Relaxed structures from a DFT study of trifluoroacetylacetone (enol) adsorbed on Si(100)-(2×1), with one OH and one H on each dimer, and every OH on the same side of the row

They can include metastable forms and reference structures, such as a clean host or a free molecule. Learned potentials proposed many of the starting structures, and made any amorphous part.

A slab (C5F3H29O6Si56), relaxed in r2SCAN+rVV10 with the first 32 atoms held:
99
Lattice="10.8715 0 0 0 10.8715 0 0 0 32" pbc="T T F"
H 0.806 0.806 5.006
H 6.239 0.804 5
H 1.912 1.912 5.006
H 7.35 1.914 5
H 3.524 3.524 5.006
H 8.957 3.522 5
H 4.63 4.63 5.006
H 10.068 4.632 5
H 0.804 6.239 5
H 6.242 6.242 5.006
H 7.348 7.348 5.006
H 1.914 7.35 5
H 3.522 8.957 5
H 8.959 8.959 5.006
H 4.632 10.068 5
H 10.066 10.066 5.006
Si 0 0 5.928
Si 5.436 0 5.928
Si 2.718 2.718 5.928
Si 8.154 2.718 5.928
Si 0 5.436 5.928
Si 5.436 5.436 5.928
Si 2.718 8.154 5.928
Si 8.154 8.154 5.928
Si 4.077 1.359 7.287
Si 9.513 1.359 7.287
Si 1.359 4.077 7.287
Si 6.795 4.077 7.287
Si 4.077 6.795 7.287
Si 9.513 6.795 7.287
Si 1.359 9.513 7.287
Si 6.795 9.513 7.287
Si 8.132 0.026 8.642
Si 5.463 2.702 8.644
Si 10.847 2.739 8.643
Si 8.168 5.412 8.645
Si 2.698 5.46 8.643
Si 0.028 8.138 8.644
Si 5.412 8.174 8.645
Si 2.736 10.843 8.644
Si 1.349 1.349 9.918
Si 4.087 4.088 9.923
Si 6.78 6.785 9.928
Si 9.522 9.527 9.92
Si 6.8 1.363 10.079
Si 9.506 4.073 10.077
Si 1.37 6.804 10.079
Si 4.071 9.503 10.082
Si 2.742 2.691 11.205
Si 8.177 8.135 11.209
Si 10.869 0.006 11.271
Si 5.423 5.441 11.283
Si 0.007 5.435 11.45
Si 8.158 2.713 11.492
Si 2.727 8.145 11.506
Si 5.438 10.867 11.459
Si 1.44 3.986 12.648
Si 4.011 1.415 12.714
Si 6.727 4.137 12.741
Si 9.461 6.861 12.705
Si 6.875 9.423 12.664
Si 1.293 9.583 12.743
Si 9.577 1.297 12.78
Si 4.131 6.717 12.808
Si 2.218 0.512 13.945
Si 0.527 2.251 13.948
Si 4.926 3.204 13.935
Si 7.67 5.942 13.915
Si 5.973 7.666 13.949
Si 10.366 8.65 13.94
Si 8.625 10.336 13.938
Si 3.17 4.872 13.965
H 2.599 0.155 15.345
H 5.272 2.789 15.329
H 8.085 5.607 15.308
H 10.714 8.272 15.345
O 0.151 2.794 15.479
O 2.53 5.08 15.482
O 5.628 8.161 15.502
O 8.002 10.629 15.462
H 0.773 3.467 15.79
H 6.144 8.918 15.806
H 8.489 0.368 16.022
H 3.188 5.286 16.173
H 5.994 4.231 17.013
O 4.769 5.313 17.078
O 6.946 4.006 17.23
H 9.456 4.647 17.255
F 3.446 7.61 17.375
C 5.359 6.229 17.688
C 7.466 5.063 17.808
C 6.716 6.194 18.064
C 8.899 4.921 18.154
C 4.494 7.408 18.165
F 5.184 8.552 18.277
H 9.304 5.836 18.578
H 7.169 7.042 18.552
H 9.024 4.1 18.864
F 4.024 7.107 19.398

A slab (C5F3H29O6Si56), relaxed in r2SCAN+rVV10 with the first 32 atoms held:
99
Lattice="10.8715 0 0 0 10.8715 0 0 0 32" pbc="T T F"
H 0.806 0.806 5.006
H 6.239 0.804 5
H 1.912 1.912 5.006
H 7.35 1.914 5
H 3.524 3.524 5.006
H 8.957 3.522 5
H 4.63 4.63 5.006
H 10.068 4.632 5
H 0.804 6.239 5
H 6.242 6.242 5.006
H 7.348 7.348 5.006
H 1.914 7.35 5
H 3.522 8.957 5
H 8.959 8.959 5.006
H 4.632 10.068 5
H 10.066 10.066 5.006
Si 0 0 5.928
Si 5.436 0 5.928
Si 2.718 2.718 5.928
Si 8.154 2.718 5.928
Si 0 5.436 5.928
Si 5.436 5.436 5.928
Si 2.718 8.154 5.928
Si 8.154 8.154 5.928
Si 4.077 1.359 7.287
Si 9.513 1.359 7.287
Si 1.359 4.077 7.287
Si 6.795 4.077 7.287
Si 4.077 6.795 7.287
Si 9.513 6.795 7.287
Si 1.359 9.513 7.287
Si 6.795 9.513 7.287
Si 8.133 0.025 8.644
Si 5.46 2.706 8.643
Si 10.847 2.739 8.645
Si 8.169 5.409 8.643
Si 2.696 5.46 8.645
Si 0.031 8.136 8.641
Si 5.411 8.175 8.644
Si 2.733 10.845 8.643
Si 1.349 1.35 9.924
Si 4.085 4.09 9.928
Si 6.779 6.782 9.922
Si 9.527 9.523 9.916
Si 6.8 1.371 10.076
Si 9.507 4.074 10.08
Si 1.365 6.801 10.082
Si 4.067 9.505 10.079
Si 2.742 2.692 11.214
Si 8.189 8.121 11.195
Si 10.862 0.006 11.274
Si 5.422 5.447 11.284
Si 5.434 0.003 11.446
Si 8.156 2.719 11.496
Si 0.004 5.433 11.461
Si 2.724 8.146 11.503
Si 6.88 9.422 12.617
Si 4.021 1.419 12.722
Si 1.441 3.985 12.659
Si 6.726 4.15 12.744
Si 9.448 6.851 12.722
Si 1.291 9.582 12.742
Si 9.57 1.297 12.785
Si 4.128 6.725 12.81
Si 2.22 0.513 13.938
Si 4.934 3.212 13.945
Si 7.651 5.95 13.948
Si 5.972 7.698 13.928
Si 10.355 8.655 13.934
Si 8.606 10.326 13.921
Si 0.523 2.244 13.953
Si 3.173 4.876 13.971
H 2.599 0.16 15.342
H 5.293 2.83 15.345
H 10.684 8.293 15.347
H 8.024 5.602 15.352
O 5.633 8.303 15.443
O 7.925 10.561 15.434
O 0.131 2.741 15.488
O 2.533 5.092 15.481
H 6.219 9.03 15.698
H 0.703 3.441 15.829
H 2.669 8.461 15.912
H 8.47 0.098 16.113
H 3.11 5.503 16.164
H 1.705 7.293 16.814
C 2.437 8.091 16.918
O 4.067 6.396 17.284
C 3.707 7.578 17.506
H 2.026 8.924 17.487
H 5.524 6.375 17.872
C 4.542 8.457 18.272
O 6.273 6.849 18.365
F 7.8 9.224 18.428
H 4.225 9.464 18.493
C 5.788 8.037 18.619
C 6.8 8.946 19.286
F 6.252 10.107 19.663
F 7.338 8.367 20.364

A slab (C5F3H29O6Si56), relaxed in r2SCAN+rVV10 with the first 32 atoms held:
99
Lattice="10.8715 0 0 0 10.8715 0 0 0 32" pbc="T T F"
H 0.806 0.806 5.006
H 6.239 0.804 5
H 1.912 1.912 5.006
H 7.35 1.914 5
H 3.524 3.524 5.006
H 8.957 3.522 5
H 4.63 4.63 5.006
H 10.068 4.632 5
H 0.804 6.239 5
H 6.242 6.242 5.006
H 7.348 7.348 5.006
H 1.914 7.35 5
H 3.522 8.957 5
H 8.959 8.959 5.006
H 4.632 10.068 5
H 10.066 10.066 5.006
Si 0 0 5.928
Si 5.436 0 5.928
Si 2.718 2.718 5.928
Si 8.154 2.718 5.928
Si 0 5.436 5.928
Si 5.436 5.436 5.928
Si 2.718 8.154 5.928
Si 8.154 8.154 5.928
Si 4.077 1.359 7.287
Si 9.513 1.359 7.287
Si 1.359 4.077 7.287
Si 6.795 4.077 7.287
Si 4.077 6.795 7.287
Si 9.513 6.795 7.287
Si 1.359 9.513 7.287
Si 6.795 9.513 7.287
Si 8.13 0.025 8.643
Si 5.452 2.698 8.646
Si 10.849 2.742 8.643
Si 8.175 5.418 8.646
Si 2.697 5.457 8.645
Si 0.023 8.127 8.642
Si 5.413 8.177 8.643
Si 2.744 10.851 8.643
Si 1.364 1.363 9.917
Si 4.069 4.074 9.933
Si 6.79 6.797 9.927
Si 9.509 9.507 9.912
Si 6.792 1.362 10.078
Si 9.514 4.08 10.078
Si 1.359 6.789 10.081
Si 4.081 9.514 10.08
Si 5.446 5.421 11.248
Si 8.155 8.154 11.244
Si 0.019 10.85 11.215
Si 2.714 2.711 11.261
Si 5.441 0.002 11.481
Si 8.156 2.719 11.47
Si 0.008 5.425 11.485
Si 2.727 8.145 11.47
Si 9.6 1.276 12.675
Si 4.014 1.426 12.737
Si 6.734 4.139 12.741
Si 4.148 6.714 12.722
Si 9.445 6.859 12.716
Si 6.87 9.451 12.739
Si 1.304 9.576 12.713
Si 1.423 3.997 12.761
Si 2.219 0.493 13.938
Si 7.649 5.953 13.936
Si 5.926 7.655 13.944
Si 10.37 8.66 13.905
Si 8.678 10.386 13.937
Si 0.483 2.179 13.957
Si 4.937 3.219 13.954
Si 3.224 4.932 13.969
H 2.578 0.112 15.339
H 8.019 5.617 15.343
H 10.735 8.29 15.302
H 5.307 2.849 15.354
O 10.773 2.421 15.488
O 2.745 5.314 15.512
O 5.39 8.036 15.475
O 8.269 10.825 15.493
H 8.746 0.724 15.827
H 3.021 6.159 15.88
H 0.141 3.216 15.986
H 5.906 8.691 15.954
F 8.6 3.654 16.99
H 0.902 5.536 17.006
O 0.192 4.8 17.115
O 1.329 7.006 17.253
H 10.274 9.449 17.566
C 10.037 5.4 17.68
C 0.304 7.526 17.732
H 1.18 9.469 17.734
C 8.905 4.45 18.02
C 10.005 6.719 17.994
C 0.262 8.984 18.056
F 7.801 5.109 18.385
H 9.122 7.149 18.44
F 9.272 3.659 19.045
H 0.128 9.119 19.132

A slab (C5F3H29O6Si56), relaxed in r2SCAN+rVV10 with the first 32 atoms held:
99
Lattice="10.8715 0 0 0 10.8715 0 0 0 32" pbc="T T F"
H 0.806 0.806 5.006
H 6.239 0.804 5
H 1.912 1.912 5.006
H 7.35 1.914 5
H 3.524 3.524 5.006
H 8.957 3.522 5
H 4.63 4.63 5.006
H 10.068 4.632 5
H 0.804 6.239 5
H 6.242 6.242 5.006
H 7.348 7.348 5.006
H 1.914 7.35 5
H 3.522 8.957 5
H 8.959 8.959 5.006
H 4.632 10.068 5
H 10.066 10.066 5.006
Si 0 0 5.928
Si 5.436 0 5.928
Si 2.718 2.718 5.928
Si 8.154 2.718 5.928
Si 0 5.436 5.928
Si 5.436 5.436 5.928
Si 2.718 8.154 5.928
Si 8.154 8.154 5.928
Si 4.077 1.359 7.287
Si 9.513 1.359 7.287
Si 1.359 4.077 7.287
Si 6.795 4.077 7.287
Si 4.077 6.795 7.287
Si 9.513 6.795 7.287
Si 1.359 9.513 7.287
Si 6.795 9.513 7.287
Si 8.131 0.025 8.642
Si 5.46 2.704 8.645
Si 10.848 2.741 8.643
Si 8.169 5.412 8.645
Si 2.697 5.458 8.644
Si 0.028 8.134 8.643
Si 5.413 8.174 8.644
Si 2.737 10.844 8.643
Si 1.354 1.353 9.916
Si 4.084 4.088 9.929
Si 6.782 6.785 9.928
Si 9.518 9.518 9.916
Si 6.799 1.366 10.077
Si 9.508 4.076 10.079
Si 1.366 6.797 10.081
Si 4.073 9.505 10.08
Si 2.74 2.692 11.217
Si 8.179 8.128 11.216
Si 10.867 0.003 11.251
Si 5.425 5.444 11.282
Si 8.154 2.721 11.488
Si 0.007 5.429 11.465
Si 2.729 8.14 11.495
Si 5.439 10.869 11.458
Si 4.022 1.419 12.722
Si 1.445 3.985 12.672
Si 6.724 4.144 12.746
Si 9.452 6.85 12.725
Si 6.874 9.423 12.661
Si 1.293 9.58 12.717
Si 9.577 1.296 12.755
Si 4.134 6.723 12.805
Si 2.217 0.502 13.918
Si 0.522 2.227 13.94
Si 7.655 5.943 13.949
Si 10.364 8.664 13.917
Si 8.627 10.346 13.922
Si 4.931 3.208 13.952
Si 3.184 4.886 13.978
Si 5.965 7.681 13.958
H 2.573 0.127 15.316
H 5.297 2.822 15.349
H 10.716 8.324 15.33
H 8.037 5.587 15.35
O 0.097 2.678 15.486
O 2.597 5.13 15.501
O 5.604 8.219 15.495
O 8.03 10.644 15.456
H 6.164 8.948 15.793
H 0.712 3.3 15.894
H 2.777 5.99 15.945
H 8.515 0.405 15.994
H 0.589 6.256 16.739
O 2.831 7.519 16.686
H 3.893 8.815 16.811
O 4.001 9.718 17.237
C 1.837 7.875 17.356
F 3.202 1.448 17.612
C 0.704 6.926 17.59
H 10.642 7.447 17.794
C 2.885 9.996 17.859
C 1.801 9.18 17.956
C 2.929 0.495 18.511
H 0.95 6.316 18.465
H 0.931 9.509 18.502
F 1.766 0.801 19.1
F 3.889 0.531 19.448

A slab (C5F3H29O6Si56), relaxed in r2SCAN+rVV10 with the first 32 atoms held:
99
Lattice="10.8715 0 0 0 10.8715 0 0 0 32" pbc="T T F"
H 0.806 0.806 5.006
H 6.239 0.804 5
H 1.912 1.912 5.006
H 7.35 1.914 5
H 3.524 3.524 5.006
H 8.957 3.522 5
H 4.63 4.63 5.006
H 10.068 4.632 5
H 0.804 6.239 5
H 6.242 6.242 5.006
H 7.348 7.348 5.006
H 1.914 7.35 5
H 3.522 8.957 5
H 8.959 8.959 5.006
H 4.632 10.068 5
H 10.066 10.066 5.006
Si 0 0 5.928
Si 5.436 0 5.928
Si 2.718 2.718 5.928
Si 8.154 2.718 5.928
Si 0 5.436 5.928
Si 5.436 5.436 5.928
Si 2.718 8.154 5.928
Si 8.154 8.154 5.928
Si 4.077 1.359 7.287
Si 9.513 1.359 7.287
Si 1.359 4.077 7.287
Si 6.795 4.077 7.287
Si 4.077 6.795 7.287
Si 9.513 6.795 7.287
Si 1.359 9.513 7.287
Si 6.795 9.513 7.287
Si 8.129 0.025 8.641
Si 5.457 2.695 8.646
Si 10.866 2.732 8.64
Si 8.157 5.423 8.637
Si 2.7 5.459 8.643
Si 0.026 8.133 8.645
Si 5.414 8.171 8.649
Si 2.739 10.85 8.648
Si 1.376 1.364 9.946
Si 4.077 4.078 9.927
Si 6.776 6.785 9.947
Si 9.511 9.518 9.914
Si 9.51 4.08 10.029
Si 6.788 1.355 10.081
Si 1.376 6.801 10.079
Si 4.074 9.507 10.081
Si 8.152 8.159 11.233
Si 0.015 10.855 11.242
Si 2.745 2.73 11.275
Si 5.429 5.401 11.284
Si 8.185 2.718 11.433
Si 10.848 5.44 11.418
Si 2.743 8.141 11.503
Si 5.421 10.867 11.483
Si 9.567 1.269 12.702
Si 1.342 3.982 12.669
Si 6.809 4.154 12.707
Si 9.467 6.883 12.689
Si 6.85 9.43 12.727
Si 1.304 9.58 12.737
Si 4.01 1.429 12.767
Si 4.176 6.703 12.781
Si 7.731 5.939 13.938
Si 10.365 8.675 13.924
Si 8.638 10.359 13.935
Si 2.191 0.511 13.96
Si 0.44 2.202 13.961
Si 5.494 2.756 14.04
Si 2.695 5.333 14.009
Si 5.993 7.62 13.986
H 6.431 1.767 14.64
O 1.743 6.503 14.718
H 0.941 6.219 15.171
H 2.759 3.205 15.265
H 8.198 5.584 15.307
H 10.662 8.325 15.346
H 2.534 0.129 15.362
O 10.779 2.582 15.473
C 3.296 4.137 15.47
O 5.55 8.001 15.55
O 8.137 10.719 15.482
C 4.785 3.784 15.584
O 5.63 4.917 15.712
H 8.626 0.537 15.943
H 6.032 8.735 15.947
H 0.466 3.163 16.032
H 5.292 5.528 16.38
F 4.392 1.682 16.626
C 2.585 4.763 16.646
H 3.61 6.661 16.67
C 5.011 2.866 16.801
O 1.45 4.388 16.918
F 6.309 2.63 17.023
C 3.18 5.941 17.37
H 2.398 6.43 17.947
F 4.522 3.386 17.954
H 3.958 5.611 18.061

A slab (C5F3H29O6Si56), relaxed in r2SCAN+rVV10 with the first 32 atoms held:
99
Lattice="10.8715 0 0 0 10.8715 0 0 0 32" pbc="T T F"
H 0.806 0.806 5.006
H 6.239 0.804 5
H 1.912 1.912 5.006
H 7.35 1.914 5
H 3.524 3.524 5.006
H 8.957 3.522 5
H 4.63 4.63 5.006
H 10.068 4.632 5
H 0.804 6.239 5
H 6.242 6.242 5.006
H 7.348 7.348 5.006
H 1.914 7.35 5
H 3.522 8.957 5
H 8.959 8.959 5.006
H 4.632 10.068 5
H 10.066 10.066 5.006
Si 0 0 5.928
Si 5.436 0 5.928
Si 2.718 2.718 5.928
Si 8.154 2.718 5.928
Si 0 5.436 5.928
Si 5.436 5.436 5.928
Si 2.718 8.154 5.928
Si 8.154 8.154 5.928
Si 4.077 1.359 7.287
Si 9.513 1.359 7.287
Si 1.359 4.077 7.287
Si 6.795 4.077 7.287
Si 4.077 6.795 7.287
Si 9.513 6.795 7.287
Si 1.359 9.513 7.287
Si 6.795 9.513 7.287
Si 8.139 0.008 8.645
Si 5.459 2.707 8.642
Si 10.842 2.746 8.637
Si 8.17 5.417 8.648
Si 2.707 5.457 8.644
Si 0.012 8.142 8.65
Si 5.415 8.172 8.645
Si 2.742 10.842 8.639
Si 1.347 1.352 9.895
Si 4.103 4.099 9.941
Si 6.79 6.796 9.938
Si 9.494 9.498 9.962
Si 6.801 1.359 10.052
Si 9.507 4.08 10.08
Si 1.366 6.802 10.058
Si 4.078 9.501 10.079
Si -0.001 0.01 11.242
Si 2.726 2.702 11.188
Si 5.458 5.456 11.303
Si 8.131 8.122 11.301
Si 0.011 5.454 11.449
Si 5.454 10.87 11.443
Si 8.153 2.696 11.464
Si 2.717 8.14 11.48
Si 1.435 3.991 12.649
Si 9.592 1.3 12.744
Si 3.994 1.405 12.666
Si 6.726 4.098 12.739
Si 6.871 9.482 12.742
Si 1.28 9.579 12.709
Si 4.126 6.717 12.784
Si 9.474 6.854 12.756
Si 2.193 0.52 13.894
Si 0.513 2.257 13.943
Si 4.906 3.159 13.914
Si 3.181 4.874 13.939
Si 10.381 8.672 13.964
Si 8.666 10.41 13.998
Si 8.147 5.418 14.07
Si 5.519 8.108 14.102
H 9.085 4.462 14.731
H 4.065 9.739 14.812
O 4.611 9.015 15.138
H 2.598 0.161 15.292
H 5.232 2.708 15.298
O 6.421 7.374 15.275
H 10.854 8.306 15.328
O 8.27 0.126 15.477
O 0.159 2.739 15.484
O 2.552 5.143 15.462
C 7.299 6.283 15.597
H 0.747 3.417 15.839
H 5.618 4.939 15.816
H 3.032 5.729 16.054
H 7.999 10.377 16.174
C 6.481 5.268 16.396
C 8.404 6.802 16.47
H 9.255 6.15 16.617
H 6.703 8.567 16.584
H 7.075 4.389 16.654
C 8.397 7.952 17.148
O 7.421 8.9 17.161
H 6.129 5.735 17.32
F 10.006 9.579 17.687
F 10.549 7.503 18.013
C 9.529 8.371 18.046
F 9.121 8.475 19.322

A slab (C5F3H29O6Si56), relaxed in r2SCAN+rVV10 with the first 32 atoms held:
99
Lattice="10.8715 0 0 0 10.8715 0 0 0 32" pbc="T T F"
H 0.806 0.806 5.006
H 6.239 0.804 5
H 1.912 1.912 5.006
H 7.35 1.914 5
H 3.524 3.524 5.006
H 8.957 3.522 5
H 4.63 4.63 5.006
H 10.068 4.632 5
H 0.804 6.239 5
H 6.242 6.242 5.006
H 7.348 7.348 5.006
H 1.914 7.35 5
H 3.522 8.957 5
H 8.959 8.959 5.006
H 4.632 10.068 5
H 10.066 10.066 5.006
Si 0 0 5.928
Si 5.436 0 5.928
Si 2.718 2.718 5.928
Si 8.154 2.718 5.928
Si 0 5.436 5.928
Si 5.436 5.436 5.928
Si 2.718 8.154 5.928
Si 8.154 8.154 5.928
Si 4.077 1.359 7.287
Si 9.513 1.359 7.287
Si 1.359 4.077 7.287
Si 6.795 4.077 7.287
Si 4.077 6.795 7.287
Si 9.513 6.795 7.287
Si 1.359 9.513 7.287
Si 6.795 9.513 7.287
Si 8.129 0.026 8.639
Si 5.443 2.711 8.645
Si 10.86 2.738 8.646
Si 8.169 5.416 8.645
Si 2.694 5.46 8.65
Si 0.038 8.117 8.636
Si 5.417 8.165 8.643
Si 2.735 10.86 8.646
Si 4.065 4.088 9.948
Si 6.778 6.775 9.942
Si 9.525 9.502 9.883
Si 1.377 1.381 9.95
Si 6.783 1.374 10.061
Si 9.528 4.089 10.064
Si 1.366 6.788 10.099
Si 4.066 9.499 10.056
Si 8.191 8.13 11.199
Si 0.016 10.842 11.206
Si 2.729 2.746 11.309
Si 5.415 5.425 11.3
Si 8.157 2.74 11.436
Si 5.422 10.862 11.427
Si 0.008 5.422 11.5
Si 2.734 8.15 11.491
Si 9.559 1.263 12.631
Si 6.887 9.443 12.619
Si 4.003 1.385 12.726
Si 6.764 4.164 12.738
Si 9.45 6.867 12.726
Si 1.288 9.576 12.722
Si 1.401 3.989 12.813
Si 4.165 6.75 12.792
Si 0.401 2.149 13.941
Si 5.978 7.741 13.946
Si 10.351 8.675 13.923
Si 8.636 10.368 13.877
Si 2.186 0.494 13.953
Si 5.419 2.734 14.031
Si 7.659 5.98 13.964
Si 2.777 5.388 14.148
H 6.348 1.814 14.75
O 1.645 6.377 14.852
O 4.631 3.446 15.314
H 8.084 5.591 15.338
H 2.547 0.109 15.351
O 10.506 2.373 15.403
O 5.593 8.448 15.406
H 10.659 8.376 15.353
O 8.092 10.742 15.41
H 1.924 7.023 15.507
C 3.828 4.584 15.637
H 6.132 9.222 15.613
H 8.585 0.567 15.859
H 0.149 2.782 16.104
F 2.144 2.987 16.249
H 4.282 6.682 16.233
C 4.651 5.666 16.279
H 5.85 3.604 16.712
C 2.902 4.014 16.724
C 5.752 5.461 17.038
O 6.341 4.265 17.228
F 2.055 4.928 17.215
H 7.492 6.621 17.422
H 5.964 7.495 17.654
F 3.587 3.507 17.759
C 6.462 6.539 17.776
H 6.505 6.271 18.834

A slab (H24O4Si56), relaxed in r2SCAN+rVV10 with the first 32 atoms held:
84
Lattice="10.8715 0 0 0 10.8715 0 0 0 28" pbc="T T F"
H 0.806 0.806 5.006
H 6.239 0.804 5
H 1.912 1.912 5.006
H 7.35 1.914 5
H 3.524 3.524 5.006
H 8.957 3.522 5
H 4.63 4.63 5.006
H 10.068 4.632 5
H 0.804 6.239 5
H 6.242 6.242 5.006
H 7.348 7.348 5.006
H 1.914 7.35 5
H 3.522 8.957 5
H 8.959 8.959 5.006
H 4.632 10.068 5
H 10.066 10.066 5.006
Si 0 0 5.928
Si 5.436 0 5.928
Si 2.718 2.718 5.928
Si 8.154 2.718 5.928
Si 0 5.436 5.928
Si 5.436 5.436 5.928
Si 2.718 8.154 5.928
Si 8.154 8.154 5.928
Si 4.077 1.359 7.287
Si 9.513 1.359 7.287
Si 1.359 4.077 7.287
Si 6.795 4.077 7.287
Si 4.077 6.795 7.287
Si 9.513 6.795 7.287
Si 1.359 9.513 7.287
Si 6.795 9.513 7.287
Si 8.133 0.023 8.646
Si 5.464 2.697 8.643
Si 10.848 2.74 8.643
Si 8.173 5.411 8.644
Si 2.696 5.459 8.643
Si 0.022 8.138 8.645
Si 5.413 8.175 8.643
Si 2.737 10.847 8.643
Si 1.352 1.352 9.921
Si 4.084 4.08 9.916
Si 6.79 6.791 9.923
Si 9.516 9.521 9.929
Si 6.801 1.362 10.083
Si 9.509 4.072 10.08
Si 1.36 6.799 10.077
Si 4.075 9.51 10.078
Si 2.74 2.697 11.217
Si 8.168 8.137 11.231
Si 10.869 0.007 11.265
Si 5.437 5.432 11.253
Si 8.164 2.712 11.495
Si 0.002 5.434 11.465
Si 2.722 8.15 11.483
Si 5.443 10.864 11.467
Si 4.017 1.418 12.718
Si 1.438 3.988 12.673
Si 6.73 4.145 12.734
Si 4.142 6.721 12.749
Si 9.452 6.857 12.728
Si 6.877 9.433 12.7
Si 1.293 9.579 12.733
Si 9.586 1.294 12.777
Si 2.221 0.505 13.937
Si 4.937 3.212 13.934
Si 3.201 4.896 13.93
Si 5.963 7.645 13.944
Si 10.371 8.65 13.942
Si 0.525 2.241 13.965
Si 7.662 5.933 13.951
Si 8.649 10.354 13.963
H 2.611 0.129 15.333
H 5.288 2.847 15.341
H 10.737 8.274 15.342
H 8.024 5.575 15.354
O 0.127 2.744 15.491
O 2.603 5.194 15.462
O 5.635 8.044 15.536
O 8.203 10.806 15.495
H 4.944 8.7 15.667
H 0.68 3.451 15.842
H 7.742 10.138 16.011
H 3.218 5.572 16.098
